Relaxed point defects in SnGe3O8 (Cmmm)

Each is one defect in a periodic cell, named by the atoms that it adds and removes. Nearby atoms may have rearranged, and its site needn't be the most stable one. Unless it was free, the lattice is the bulk crystal's, which may come from another functional.

One O vacancy (Ge24O63Sn8, charge +2), loosely relaxed in r2SCAN:
95
Lattice="6.4078 -6.3135 5.9197 -6.4078 -6.3135 5.9197 6.4078 -6.3135 -5.9197" pbc="T T T"
O 6.479 -7.55 -4.305
O 5.156 -9.437 -2.962
O 4.347 -6.313 -2.962
Ge 6.121 -6.315 -2.963
O 3.199 -10.736 -1.586
O 9.623 -10.716 -1.571
O 3.183 -8.196 -1.572
O 6.478 -7.55 -1.62
O 3.18 -4.434 -1.572
Ge 6.408 -9.48 -1.528
Ge 3.156 -6.315 -1.489
O 10.8 -12.628 0.013
O 1.154 -9.474 0.001
Sn 3.188 -9.482 -0.008
O 5.228 -9.469 -0.011
O 7.561 -9.468 -0.005
Sn 9.596 -9.462 0.004
Sn 0.06 -6.316 0.019
O 2.06 -6.317 0.024
O 4.392 -6.314 -0.017
O 1.154 -3.154 0.001
Sn 3.188 -3.148 -0.007
Ge 3.403 -12.628 1.352
Ge 9.564 -12.629 1.485
Ge 0.001 -9.465 1.523
Ge 6.392 -9.47 1.514
Ge 3.243 -6.315 1.524
Ge 0.001 -3.166 1.523
O 6.356 -13.882 1.567
O 0.074 -11.394 1.615
O 6.358 -11.376 1.567
O 3.121 -10.807 1.587
O 9.588 -10.747 1.568
O 3.217 -8.228 1.568
O 0.016 -7.584 1.582
O 6.412 -7.583 1.568
O 0.019 -5.047 1.582
O 3.215 -4.402 1.568
O 5.131 -15.765 2.958
O 7.638 -15.765 2.957
Ge 9.593 -15.774 2.958
O 4.357 -12.628 2.958
Ge 6.449 -12.629 2.958
O 8.335 -12.63 2.958
O -1.251 -9.511 2.958
O 1.259 -9.462 2.958
Ge 3.194 -9.474 2.958
O 5.131 -9.494 2.958
O 7.637 -9.491 2.957
Ge 9.592 -9.484 2.958
O -1.942 -6.314 2.958
Ge 0.027 -6.316 2.957
O 1.99 -6.316 2.957
O 4.475 -6.314 2.958
Ge 6.411 -6.316 2.957
O 1.259 -3.166 2.958
Ge 3.194 -3.156 2.958
O 3.123 -14.449 4.329
O 6.357 -13.883 4.349
O 0.076 -11.395 4.299
O 6.359 -11.375 4.349
O 3.122 -10.808 4.33
O -3.205 -8.209 4.334
O 3.217 -8.228 4.348
O 0.017 -7.585 4.333
O 6.412 -7.583 4.345
O 0.019 -5.047 4.333
Ge 6.393 -15.788 4.401
Ge 0.001 -9.465 4.392
Ge 6.393 -9.47 4.401
Ge -3.201 -6.315 4.354
Ge 3.243 -6.315 4.392
Ge 3.402 -12.628 4.564
O -1.96 -6.314 5.818
O 5.228 -15.792 5.926
Sn 0.038 -12.629 5.917
O 2.088 -12.63 5.936
O -1.179 -9.479 5.909
O 1.154 -9.474 5.914
Sn 3.189 -9.482 5.923
O 5.228 -9.468 5.926
Sn -6.369 -6.316 5.918
O -4.32 -6.317 5.9
Sn 0.06 -6.316 5.896
O 2.06 -6.316 5.891
O 4.448 -12.627 6.017
Ge -0.015 -9.474 7.434
O 3.202 -14.522 7.502
Ge 3.206 -12.629 7.482
O 0.006 -11.362 7.488
O 3.199 -10.736 7.501
O 3.182 -8.197 7.488
O -3.285 -8.135 7.508
O 1.944 -12.63 8.877
O 0.007 -11.362 10.265

One O vacancy (Ge24O63Sn8, charge +1, atomic moments summing to 0.7 μB), loosely relaxed in r2SCAN:
95
Lattice="6.4078 -6.3135 5.9197 -6.4078 -6.3135 5.9197 6.4078 -6.3135 -5.9197" pbc="T T T"
O 6.471 -7.56 -4.312
O 5.155 -9.439 -2.962
O 4.368 -6.315 -2.962
Ge 6.163 -6.316 -2.963
O 3.209 -10.735 -1.581
O 9.624 -10.736 -1.571
O 3.188 -8.199 -1.572
O 6.47 -7.559 -1.614
O 3.186 -4.431 -1.572
Ge 6.411 -9.48 -1.526
Ge 3.156 -6.315 -1.493
O 10.792 -12.628 0.016
O 1.161 -9.478 0.003
Sn 3.197 -9.478 -0.003
O 5.236 -9.462 -0.011
O 7.569 -9.465 -0.008
Sn 9.605 -9.466 -0.001
Sn 0.021 -6.316 0.006
O 2.042 -6.316 0.019
O 4.385 -6.314 -0.021
O 1.161 -3.152 0.003
Sn 3.197 -3.152 -0.003
Ge 3.299 -12.628 1.459
Ge 9.564 -12.629 1.489
Ge 0.003 -9.465 1.522
Ge 6.403 -9.469 1.514
Ge 3.228 -6.315 1.521
Ge 0.004 -3.167 1.523
O 6.399 -13.895 1.564
O 0.063 -11.386 1.608
O 6.4 -11.363 1.564
O 3.149 -10.757 1.588
O 9.593 -10.745 1.568
O 3.217 -8.208 1.567
O -0.004 -7.582 1.576
O 6.407 -7.582 1.568
O -0.003 -5.05 1.576
O 3.215 -4.422 1.567
O 5.147 -15.776 2.958
Ge 9.6 -15.779 2.958
O 4.47 -12.628 2.958
Ge 6.438 -12.629 2.958
O 8.342 -12.629 2.958
O -1.253 -9.507 2.958
Ge 3.201 -9.458 2.958
O 5.147 -9.483 2.958
O 7.651 -9.475 2.958
Ge 9.599 -9.478 2.958
O 1.254 -9.446 2.958
O -1.951 -6.315 2.958
Ge 0.012 -6.316 2.957
O 1.969 -6.316 2.957
O 4.469 -6.315 2.958
O 1.254 -3.184 2.958
Ge 3.201 -3.172 2.958
O 3.152 -14.499 4.328
O 0.064 -11.386 4.306
O 3.151 -10.758 4.328
O -3.198 -8.209 4.339
O 3.217 -8.208 4.349
O -0.004 -7.582 4.339
O 6.407 -7.581 4.345
O -0.003 -5.05 4.339
Ge 6.403 -15.789 4.401
O 6.399 -13.896 4.352
O 6.4 -11.362 4.352
Ge 0.003 -9.465 4.393
Ge 6.403 -9.469 4.401
Ge -3.203 -6.315 4.378
Ge 3.227 -6.315 4.394
Ge 3.302 -12.629 4.458
O 5.236 -15.799 5.926
Sn 0.028 -12.629 5.914
O 2.062 -12.629 5.94
O 4.398 -12.628 5.943
O -1.172 -9.485 5.909
O 1.161 -9.478 5.912
Sn 3.197 -9.478 5.919
O 5.235 -9.46 5.926
Sn -6.38 -6.316 5.92
O -4.347 -6.316 5.895
O -2.011 -6.314 5.894
Sn 0.02 -6.316 5.909
O 2.042 -6.316 5.897
Ge -0.005 -9.475 7.434
O 3.21 -14.522 7.497
Ge 3.205 -12.629 7.457
O 0 -11.363 7.488
O 3.209 -10.735 7.497
O -3.258 -8.186 7.509
O 3.187 -8.199 7.488
Ge 0.005 -12.629 8.876
O 1.949 -12.629 8.877
O 1.244 -9.469 8.877
O 0.001 -11.363 10.265

One Ge vacancy (Ge23O64Sn8, charge -4), loosely relaxed in r2SCAN:
95
Lattice="6.4078 -6.3135 5.9197 -6.4078 -6.3135 5.9197 6.4078 -6.3135 -5.9197" pbc="T T T"
O 6.398 -7.709 -4.401
O 4.353 -6.312 -2.96
O 3.187 -10.749 -1.57
O 9.628 -10.748 -1.571
O 3.194 -8.226 -1.574
Ge 3.229 -6.313 -1.559
O 3.192 -4.4 -1.574
Ge 6.408 -9.451 -1.509
O 6.406 -7.708 -1.519
O 2.054 -12.629 0.009
O 4.374 -12.626 0.014
Sn 6.409 -12.626 0.015
O 8.443 -12.628 0.014
O 10.764 -12.625 0.007
O 5.224 -9.556 0.035
O 7.592 -9.554 0.035
Sn 3.204 -9.47 0
Sn 9.612 -9.47 0
O 1.184 -9.385 -0.035
O 2.035 -6.314 -0.014
O 4.356 -6.312 -0.008
O 1.184 -3.239 -0.034
Sn 3.204 -3.157 0
Sn 0.001 -12.627 0.174
O 0.001 -11.232 1.52
Ge 0.001 -9.49 1.509
Ge 6.408 -9.449 1.516
O 6.408 -7.563 1.541
Ge 3.216 -6.313 1.502
Ge 0 -3.137 1.509
O 6.408 -13.901 1.579
Ge 3.181 -12.627 1.559
Ge 9.638 -12.627 1.558
O 6.409 -11.352 1.579
O 3.215 -10.714 1.574
O 9.6 -10.714 1.574
O 3.222 -8.192 1.57
O 0 -7.568 1.567
O 0.001 -5.059 1.567
O 3.22 -4.435 1.57
O 2.056 -12.628 2.96
O 4.523 -12.626 2.961
Ge 6.409 -12.627 2.96
O 8.295 -12.628 2.959
Ge -3.175 -9.466 2.96
Ge 3.176 -9.466 2.96
O 5.154 -9.453 2.96
O 7.662 -9.452 2.96
O -1.268 -9.375 2.96
O 1.269 -9.374 2.96
O -1.961 -6.313 2.96
Ge 0.001 -6.314 2.96
O 1.963 -6.314 2.96
O 4.456 -6.313 2.96
Ge 6.408 -6.313 2.96
O -1.268 -3.254 2.96
Ge -3.175 -3.161 2.96
O 1.269 -3.249 2.959
Ge 3.176 -3.16 2.96
O 3.217 -14.54 4.346
O 6.409 -13.901 4.341
O 6.411 -11.352 4.341
O 3.215 -10.714 4.345
O -3.22 -8.192 4.35
O 3.223 -8.192 4.35
Ge 6.408 -15.804 4.403
Ge 3.18 -12.627 4.361
O 0.003 -11.232 4.4
Ge 0.001 -9.489 4.411
Ge 6.408 -9.45 4.403
O 0.001 -7.568 4.353
O 6.408 -7.564 4.379
Ge -3.215 -6.313 4.418
Ge 3.217 -6.313 4.418
O 0.002 -5.059 4.352
Sn 0.001 -12.626 5.746
O 5.224 -15.699 5.885
O 2.054 -12.627 5.912
O 4.374 -12.626 5.906
Sn 6.408 -12.627 5.904
O 5.224 -9.559 5.884
Sn 3.204 -9.47 5.92
O -1.183 -9.386 5.954
O 1.184 -9.385 5.955
Ge 3.193 -12.627 7.423
Ge 0.001 -9.491 7.436
O 3.188 -14.505 7.49
O 0.001 -11.377 7.461
O 3.186 -10.749 7.49
O -3.191 -8.226 7.494
O 3.194 -8.226 7.494
O 1.953 -12.627 8.88
O -1.254 -9.488 8.88
O 1.255 -9.487 8.88
O 0.001 -11.377 10.299

One Ge vacancy (Ge23O64Sn8, charge -3, atomic moments summing to 0.8 μB), loosely relaxed in r2SCAN:
95
Lattice="6.4078 -6.3135 5.9197 -6.4078 -6.3135 5.9197 6.4078 -6.3135 -5.9197" pbc="T T T"
Sn 6.409 -6.313 -5.76
O 6.403 -7.697 -4.38
O 4.375 -6.313 -2.96
O 3.187 -10.747 -1.568
O 9.628 -10.747 -1.569
O 3.2 -8.22 -1.578
O 3.199 -4.407 -1.578
Ge 6.408 -9.459 -1.512
O 6.408 -7.697 -1.541
Ge 3.214 -6.313 -1.545
Sn 6.408 -6.313 -0.16
O 2.051 -12.628 0.012
O 4.374 -12.626 0.009
Sn 6.409 -12.627 0.014
O 8.443 -12.627 0.009
O 10.766 -12.626 0.011
Sn 3.204 -9.47 0
O 5.227 -9.543 0.029
O 7.59 -9.541 0.028
Sn 9.612 -9.47 0
O 1.182 -9.397 -0.028
O 2.035 -6.314 -0.009
O 4.358 -6.312 -0.012
O 1.182 -3.227 -0.028
Sn 3.204 -3.157 0
Ge 3.196 -12.627 1.546
Ge 9.622 -12.627 1.545
O 0 -11.244 1.541
Ge 0.001 -9.481 1.512
Ge 6.408 -9.45 1.517
O 6.408 -7.564 1.54
Ge 3.217 -6.313 1.507
Ge 0.001 -3.146 1.512
O 6.408 -13.9 1.579
O 6.409 -11.353 1.579
O 3.209 -10.72 1.579
O 9.606 -10.72 1.578
O 3.221 -8.193 1.569
O 0 -7.568 1.567
O 0.001 -5.059 1.567
O 3.22 -4.433 1.569
O 2.035 -12.627 2.96
O 4.511 -12.626 2.96
Ge 6.409 -12.627 2.96
O 8.306 -12.627 2.96
Ge -3.184 -9.461 2.96
Ge 3.185 -9.461 2.96
O 5.155 -9.454 2.96
O 7.662 -9.453 2.96
O -1.268 -9.385 2.96
O 1.27 -9.384 2.96
O -1.961 -6.313 2.96
Ge 0.001 -6.313 2.96
O 1.962 -6.314 2.96
O 4.457 -6.313 2.96
Ge 6.408 -6.313 2.96
Ge -3.184 -3.166 2.96
O -1.269 -3.243 2.96
O 1.269 -3.241 2.96
Ge 3.185 -3.165 2.96
O 3.21 -14.533 4.342
O 6.408 -13.9 4.341
O 6.41 -11.353 4.341
O 3.209 -10.721 4.341
Ge 6.408 -15.804 4.403
Ge 3.195 -12.627 4.374
O 0.002 -11.243 4.379
Ge 0 -9.48 4.408
Ge 6.408 -9.449 4.403
O -3.219 -8.193 4.351
O 3.222 -8.194 4.352
O 0.001 -7.568 4.353
O 6.408 -7.564 4.38
Ge -3.216 -6.313 4.413
Ge 3.217 -6.313 4.413
O 0.002 -5.059 4.353
O 5.227 -15.713 5.892
O 2.051 -12.627 5.908
O 4.374 -12.626 5.911
Sn 6.408 -12.627 5.906
Sn 3.204 -9.47 5.92
O 5.227 -9.543 5.891
O -1.181 -9.399 5.948
O 1.182 -9.399 5.948
Ge 3.192 -12.627 7.427
Ge 0.001 -9.491 7.437
O 3.188 -14.507 7.488
O 0.001 -11.376 7.46
O 3.187 -10.747 7.488
O -3.198 -8.22 7.499
O 3.2 -8.22 7.498
O 1.951 -12.627 8.88
O -1.253 -9.487 8.88
O 1.254 -9.486 8.88
O 0.002 -11.376 10.3

One Sn vacancy (Ge24O64Sn7, charge -4), loosely relaxed in r2SCAN:
95
Lattice="6.4078 -6.3135 5.9197 -6.4078 -6.3135 5.9197 6.4078 -6.3135 -5.9197" pbc="T T T"
O 6.408 -7.608 -4.384
O 4.444 -6.313 -2.97
O 3.209 -10.721 -1.582
O 9.608 -10.721 -1.583
O 3.215 -8.198 -1.572
O 6.408 -7.572 -1.591
O 3.213 -4.427 -1.573
Ge 6.408 -9.446 -1.53
Ge 3.204 -6.313 -1.542
Sn 3.185 -9.48 -0.004
O 5.235 -9.466 -0.002
O 7.581 -9.466 -0.003
O 1.175 -9.387 -0.004
O 2.04 -6.313 -0.003
O 4.365 -6.312 -0.003
Sn 6.408 -6.313 -0.003
O 1.175 -3.238 -0.003
Sn 3.186 -3.147 -0.003
Ge 3.128 -12.626 1.461
Ge 9.688 -12.626 1.46
O 0.002 -11.33 1.536
Ge 0 -9.557 1.502
Ge 6.408 -9.447 1.524
Ge 3.203 -6.313 1.536
Ge 0.001 -3.067 1.502
O 6.408 -13.901 1.57
O 6.408 -11.352 1.57
O 3.208 -10.721 1.577
O 9.607 -10.721 1.576
O 3.213 -8.199 1.567
O 0 -7.587 1.577
O 6.408 -7.572 1.586
O 0.001 -5.04 1.577
O 3.213 -4.427 1.567
Ge 0.001 -12.626 2.767
O 5.142 -15.756 2.943
O 7.674 -15.756 2.943
O 4.445 -12.627 2.935
O 8.371 -12.627 2.935
O 5.142 -9.497 2.942
O 7.674 -9.496 2.944
O 1.964 -12.627 2.951
Ge 6.408 -12.627 2.96
Ge 3.204 -9.469 2.958
Ge 9.612 -9.469 2.957
O -1.266 -9.443 2.97
O 1.267 -9.442 2.971
O -1.962 -6.313 2.978
Ge 0.001 -6.313 2.952
O 1.963 -6.313 2.978
O 4.445 -6.313 2.963
O -1.266 -3.184 2.97
O 1.266 -3.183 2.97
Ge 3.204 -3.156 2.957
O 3.195 -14.512 4.348
O 6.408 -13.9 4.336
O 0.001 -11.368 4.328
O 6.408 -11.353 4.336
O 3.195 -10.741 4.347
O -3.199 -8.218 4.338
O 3.202 -8.218 4.338
O 0 -7.587 4.342
O 0.001 -5.038 4.343
Ge 6.408 -15.871 4.411
Ge 3.204 -12.627 4.378
Ge 0.001 -9.493 4.39
Ge 6.408 -9.382 4.411
O 6.405 -7.609 4.378
Ge -3.278 -6.313 4.454
Ge 3.282 -6.313 4.453
Sn 3.223 -15.794 5.917
O 5.233 -15.701 5.916
O 2.044 -12.626 5.917
O 4.368 -12.626 5.917
Sn 6.408 -12.626 5.916
O 5.233 -9.553 5.917
O -1.173 -9.474 5.916
O 1.174 -9.473 5.916
Sn 3.223 -9.46 5.916
O -4.355 -6.313 5.917
O -1.997 -6.313 5.917
Sn 0.001 -6.313 5.916
O 1.999 -6.314 5.917
O 4.358 -6.311 5.917
Ge 0 -9.493 7.443
O 3.195 -14.512 7.486
Ge 3.204 -12.626 7.456
O 0.001 -11.367 7.505
O 3.194 -10.741 7.487
O -3.2 -8.218 7.496
O 3.201 -8.219 7.496
O 1.964 -12.627 8.884
Ge 3.204 -9.469 8.877
Ge 0.002 -12.627 9.066
O 0 -11.331 10.297

One Sn vacancy (Ge24O64Sn7, charge -3, atomic moments summing to 0.8 μB), loosely relaxed in r2SCAN:
95
Lattice="6.4078 -6.3135 5.9197 -6.4078 -6.3135 5.9197 6.4078 -6.3135 -5.9197" pbc="T T T"
O 6.41 -7.602 -4.394
Ge 6.408 -6.313 -3.129
O 4.452 -6.313 -2.976
O 3.209 -10.722 -1.578
O 9.607 -10.723 -1.578
O 3.216 -8.198 -1.576
O 6.408 -7.571 -1.594
O 3.215 -4.428 -1.576
Ge 6.408 -9.447 -1.529
Ge 3.205 -6.313 -1.54
Sn 3.192 -9.471 -0.002
O 5.238 -9.462 -0.003
O 7.579 -9.462 -0.003
O 1.176 -9.396 -0.003
O 2.04 -6.313 -0.003
O 4.366 -6.313 -0.003
Sn 6.408 -6.313 -0.003
O 1.176 -3.229 -0.003
Sn 3.192 -3.155 -0.003
Ge 3.139 -12.626 1.467
Ge 9.677 -12.626 1.467
O 0.003 -11.337 1.525
Ge 0 -9.538 1.501
Ge 6.408 -9.447 1.523
Ge 3.204 -6.313 1.534
Ge -0.001 -3.087 1.502
O 6.408 -13.901 1.569
O 6.408 -11.351 1.569
O 3.21 -10.723 1.572
O 9.607 -10.723 1.572
O 3.214 -8.198 1.571
O 0 -7.585 1.577
O 6.408 -7.571 1.589
O 0 -5.041 1.577
O 3.214 -4.428 1.571
O 5.145 -15.766 2.95
O 7.672 -15.765 2.949
O 1.956 -12.626 2.944
O 4.444 -12.627 2.937
O 8.372 -12.627 2.937
O 5.144 -9.486 2.95
O 7.672 -9.487 2.95
Ge 6.408 -12.627 2.957
O -1.263 -9.452 2.964
O 1.264 -9.453 2.964
Ge 3.204 -9.47 2.957
Ge 9.612 -9.47 2.957
O -1.964 -6.313 2.977
Ge 0.001 -6.313 2.954
O 1.965 -6.313 2.976
O 4.452 -6.313 2.969
O -1.263 -3.174 2.964
O 1.264 -3.173 2.964
Ge 3.204 -3.156 2.957
O 3.194 -14.511 4.344
O 6.408 -13.898 4.335
O 0.001 -11.368 4.325
O 6.408 -11.355 4.335
O 3.194 -10.741 4.343
O -3.199 -8.217 4.343
O 3.199 -8.217 4.342
O 0.001 -7.587 4.343
O 0.001 -5.038 4.343
Ge 6.409 -15.852 4.412
Ge 3.204 -12.626 4.379
Ge 0 -9.492 4.391
Ge 6.409 -9.401 4.412
O 6.405 -7.602 4.389
Ge -3.268 -6.313 4.446
Ge 3.269 -6.313 4.446
Sn 3.217 -15.784 5.916
O 5.233 -15.71 5.916
O 2.043 -12.626 5.917
O 4.368 -12.626 5.916
Sn 6.408 -12.626 5.916
O -1.17 -9.478 5.917
O 1.171 -9.477 5.916
Sn 3.217 -9.469 5.917
O 5.233 -9.543 5.916
O -4.375 -6.313 5.916
O -2.008 -6.313 5.916
Sn 0.001 -6.313 5.916
O 2.009 -6.313 5.917
O 4.376 -6.312 5.917
Ge 0.001 -9.493 7.443
O 3.194 -14.511 7.49
Ge 3.204 -12.627 7.454
O 0.001 -11.368 7.509
O 3.193 -10.742 7.49
O -3.198 -8.217 7.492
O 3.2 -8.217 7.491
O 1.956 -12.626 8.89
Ge 3.204 -9.47 8.877
Ge 0.001 -12.626 9.044
O -0.002 -11.337 10.308

One interstitial O atom (Ge24O65Sn8, charge -2), loosely relaxed in r2SCAN:
97
Lattice="6.4078 -6.3135 5.9197 -6.4078 -6.3135 5.9197 6.4078 -6.3135 -5.9197" pbc="T T T"
O 6.392 -7.602 -4.362
O 4.487 -6.284 -2.981
Ge 9.578 -9.478 -2.95
Ge 6.452 -6.398 -2.928
O 9.641 -10.759 -1.574
O 3.185 -10.747 -1.564
O 3.218 -8.215 -1.574
O 3.18 -4.442 -1.556
Ge 6.444 -9.504 -1.492
O 6.392 -7.621 -1.543
Ge 3.18 -6.326 -1.526
O 1.12 -9.486 0.007
Sn 3.179 -9.488 0.005
O 5.235 -9.49 0.007
O 7.616 -9.49 0.007
O 2.012 -6.335 0.015
O 4.356 -6.333 -0.003
Sn 6.395 -6.335 0.025
O 1.152 -3.175 0.006
Sn 3.181 -3.175 0.006
Ge 3.18 -12.65 1.539
Ge 9.619 -12.612 1.5
Ge 6.444 -9.475 1.504
Ge 3.17 -6.33 1.509
O -0.023 -5.123 1.522
Ge -0.027 -3.202 1.508
O 6.431 -13.891 1.554
O 6.392 -11.358 1.557
O 3.216 -10.761 1.586
O 9.407 -10.727 1.58
Ge -0.018 -9.609 1.564
O 3.186 -8.23 1.576
O -0.014 -7.663 1.631
O 6.393 -7.591 1.596
O 3.201 -4.439 1.581
O 0.441 -11.458 1.75
O 5.136 -15.735 2.92
Ge 6.453 -12.581 2.942
O 8.418 -12.57 2.912
Ge -0.022 -6.34 2.936
O 1.226 -3.218 2.939
O 2.009 -12.717 3.019
O 4.486 -12.693 2.994
O -1.27 -9.559 3.013
Ge 3.196 -9.496 2.972
O 5.153 -9.473 2.963
Ge 9.579 -9.499 2.961
O 1.252 -9.449 3.006
O 7.635 -9.448 2.993
O -1.978 -6.315 2.98
O 1.935 -6.326 2.96
O 4.43 -6.348 2.952
Ge 6.387 -6.325 2.995
O -1.255 -3.192 2.97
O 6.856 -13.832 4.182
O 3.185 -10.76 4.347
O 3.181 -8.233 4.342
O -0.038 -7.601 4.348
O -0.013 -5.075 4.336
Ge 6.387 -15.681 4.37
O 2.99 -14.562 4.35
Ge 3.21 -12.678 4.433
O 0.025 -11.4 4.38
O 6.392 -11.375 4.375
Ge -0.007 -9.5 4.418
Ge 6.382 -9.463 4.424
O -3.205 -8.226 4.352
O 6.385 -7.542 4.41
Ge -3.237 -6.334 4.424
Ge 3.181 -6.34 4.393
O 5.198 -14.763 5.426
Sn 3.465 -15.798 5.925
Sn 6.326 -12.849 5.871
O 4.325 -12.48 5.946
O -1.182 -9.49 5.927
O 1.161 -9.488 5.927
Sn 3.197 -9.49 5.927
O 5.216 -9.489 5.926
O 4.326 -6.491 5.906
O -4.395 -6.329 5.917
O -2.051 -6.33 5.936
Sn -0.013 -6.332 5.908
O 2.016 -6.33 5.898
Sn 6.329 -18.757 5.98
O 2.015 -12.649 5.955
O 5.206 -16.826 6.411
Ge -0.007 -9.477 7.437
O 3.234 -14.529 7.508
Ge 3.181 -12.635 7.459
O -0.037 -11.376 7.504
O 3.177 -10.744 7.512
O -3.228 -8.221 7.488
O 3.187 -8.215 7.504
O 1.251 -9.528 8.848
O 1.936 -12.652 8.892
Ge 3.194 -9.479 8.88
O -0.009 -11.316 10.22

One interstitial O atom (Ge24O65Sn8, charge -1, atomic moments summing to 0.9 μB), loosely relaxed in r2SCAN:
97
Lattice="6.4078 -6.3135 5.9197 -6.4078 -6.3135 5.9197 6.4078 -6.3135 -5.9197" pbc="T T T"
O 6.4 -7.616 -4.349
O 4.478 -6.298 -2.968
Ge 6.44 -6.393 -2.927
O 3.185 -10.75 -1.567
O 9.64 -10.755 -1.576
O 3.205 -8.22 -1.571
O 3.183 -4.444 -1.557
Ge 6.42 -9.503 -1.502
O 6.399 -7.62 -1.545
Ge 3.196 -6.329 -1.521
Sn -0.025 -12.545 0.039
O 1.107 -9.489 0.006
Sn 3.171 -9.488 0.006
O 5.227 -9.489 0.006
O 7.587 -9.488 0.006
O 2.03 -6.333 0.014
O 4.366 -6.335 0.002
Sn 6.404 -6.333 0.023
O 1.159 -3.175 0.006
Sn 3.188 -3.175 0.006
Ge 3.196 -12.647 1.533
Ge 9.609 -12.626 1.517
Ge 6.42 -9.474 1.514
Ge 3.189 -6.328 1.517
O -0.017 -5.106 1.543
Ge -0.013 -3.196 1.513
O 6.432 -13.892 1.558
O 6.399 -11.358 1.557
O 3.204 -10.756 1.584
O 9.402 -10.748 1.601
Ge 0.006 -9.561 1.594
O 3.185 -8.226 1.578
O -0.019 -7.645 1.602
O 6.398 -7.591 1.592
O 3.201 -4.439 1.58
O 0.296 -11.458 1.703
Ge 6.441 -12.584 2.939
O 8.398 -12.617 2.939
Ge -0.01 -6.343 2.948
O 1.228 -3.217 2.947
O 1.989 -12.672 2.993
O 4.478 -12.678 2.98
O -1.261 -9.537 3.027
O 1.261 -9.465 3.007
Ge 3.21 -9.491 2.972
O 5.152 -9.475 2.963
Ge 9.589 -9.5 2.967
O 7.636 -9.447 2.985
O -1.965 -6.323 2.973
O 1.944 -6.33 2.963
O 4.443 -6.34 2.959
Ge 6.398 -6.322 2.985
Ge -3.197 -3.171 2.96
O -1.256 -3.189 2.969
Ge 3.182 -3.163 2.964
O 6.707 -13.833 4.227
Ge 6.414 -15.73 4.339
O 2.994 -14.541 4.331
O -0.018 -7.603 4.348
O -0.01 -5.073 4.34
Ge 3.201 -12.663 4.415
O 0.024 -11.4 4.376
O 6.401 -11.362 4.363
O 3.202 -10.757 4.351
Ge -0.006 -9.502 4.428
Ge 6.394 -9.469 4.419
O -3.207 -8.224 4.352
O 3.202 -8.224 4.35
O 6.391 -7.559 4.388
Ge -3.218 -6.334 4.415
Ge 3.197 -6.334 4.402
O 5.152 -14.954 5.415
Sn 3.288 -15.802 5.926
Sn 6.381 -12.75 5.893
O 2.03 -12.642 5.947
O 4.354 -12.573 5.92
O -1.178 -9.489 5.926
O 1.167 -9.489 5.926
Sn 3.204 -9.488 5.926
O 5.228 -9.489 5.926
O 4.356 -6.403 5.932
O -4.377 -6.331 5.918
O -2.042 -6.328 5.93
Sn -0.003 -6.333 5.91
O 2.03 -6.335 5.904
O 5.152 -16.647 6.435
Ge -0.006 -9.475 7.425
O 3.231 -14.534 7.507
Ge 3.196 -12.641 7.45
O -0.018 -11.375 7.505
O 3.202 -10.752 7.502
O -3.225 -8.219 7.488
O 3.202 -8.219 7.501
O 1.261 -9.513 8.846
O -1.261 -9.44 8.825
O 1.944 -12.647 8.889
O -0.018 -11.333 10.251

One interstitial Ge atom (Ge25O64Sn8, charge +4), loosely relaxed in r2SCAN:
97
Lattice="6.4078 -6.3135 5.9197 -6.4078 -6.3135 5.9197 6.4078 -6.3135 -5.9197" pbc="T T T"
O 6.554 -7.686 -4.361
O 5.139 -9.453 -2.961
Ge 7.689 -7.68 -2.961
O 4.355 -6.474 -2.96
O 3.427 -4.414 -1.674
O 3.257 -10.728 -1.562
O 9.707 -10.724 -1.554
O 3.124 -8.221 -1.583
O 6.555 -7.687 -1.559
Ge 3.089 -6.387 -1.482
Ge 6.303 -9.565 -1.447
O 4.364 -6.364 -0.053
Sn 6.408 -12.603 0.027
O 8.435 -12.525 -0.017
O 7.578 -9.589 0.033
O 1.19 -9.482 -0.024
Sn 3.203 -9.45 0.001
O 5.216 -9.418 0.021
O 2.027 -6.211 0.014
O 1.171 -3.274 -0.035
Sn 0 -12.603 0.059
O 2.043 -12.532 0.051
Ge 0.105 -9.332 1.445
Ge -0.103 -3.252 1.446
Ge 9.496 -12.7 1.481
Ge 3.319 -12.513 1.48
Ge 6.375 -9.438 1.515
O 6.46 -7.554 1.543
Ge 3.227 -6.311 1.521
O 6.491 -13.876 1.581
O 6.323 -11.334 1.582
O -0.149 -11.208 1.562
O 3.283 -10.679 1.583
O 3.151 -8.17 1.56
O 0.056 -7.523 1.569
O -0.056 -5.06 1.569
O 3.298 -4.411 1.551
O 9.833 -10.729 1.67
O 5.201 -15.692 2.959
O 4.49 -12.683 2.959
Ge 6.407 -12.605 2.959
O 8.325 -12.53 2.96
O 2.052 -12.426 2.959
Ge -1.288 -11.217 2.961
O 7.611 -9.517 2.959
O -1.232 -9.383 2.959
O 1.268 -9.443 2.96
Ge 3.227 -9.405 2.959
O 5.153 -9.371 2.959
Ge 9.405 -9.328 2.959
O -1.968 -6.365 2.958
Ge 0 -6.291 2.959
O 4.466 -6.325 2.959
O 1.967 -6.22 2.959
O 1.234 -3.199 2.957
O 2.982 -14.483 4.25
O 6.491 -13.876 4.336
O 6.323 -11.335 4.337
O 3.287 -10.677 4.336
O 0.053 -7.523 4.349
O -0.055 -5.059 4.348
Ge 6.438 -15.772 4.402
Ge 3.319 -12.511 4.438
O -0.147 -11.208 4.357
Ge 6.375 -9.439 4.403
O -3.297 -8.173 4.366
O 3.152 -8.17 4.357
O 6.46 -7.554 4.375
Ge -3.228 -6.273 4.397
Ge 3.227 -6.311 4.397
Ge 0.106 -9.331 4.474
Sn 3.202 -15.763 5.919
O 5.236 -15.623 5.885
O 4.38 -12.686 5.935
Sn 0 -12.602 5.859
Sn 6.407 -12.604 5.891
O 2.043 -12.531 5.867
O 1.191 -9.482 5.942
Sn -3.204 -9.449 5.918
Sn 3.204 -9.449 5.918
O 5.217 -9.416 5.899
O -2.027 -6.372 5.902
O -1.171 -9.311 5.953
O 4.364 -6.366 5.97
Ge 3.179 -12.586 7.44
Ge 0.032 -9.458 7.436
O 3.109 -14.487 7.471
O -0.054 -11.342 7.465
O 3.255 -10.727 7.48
O 3.122 -8.22 7.502
O -3.424 -8.169 7.588
Ge 0 -12.605 8.879
O 1.941 -12.574 8.879
Ge -3.004 -9.567 8.879
O 1.254 -9.524 8.879
Ge 3.18 -9.494 8.879
O -0.055 -11.342 10.294
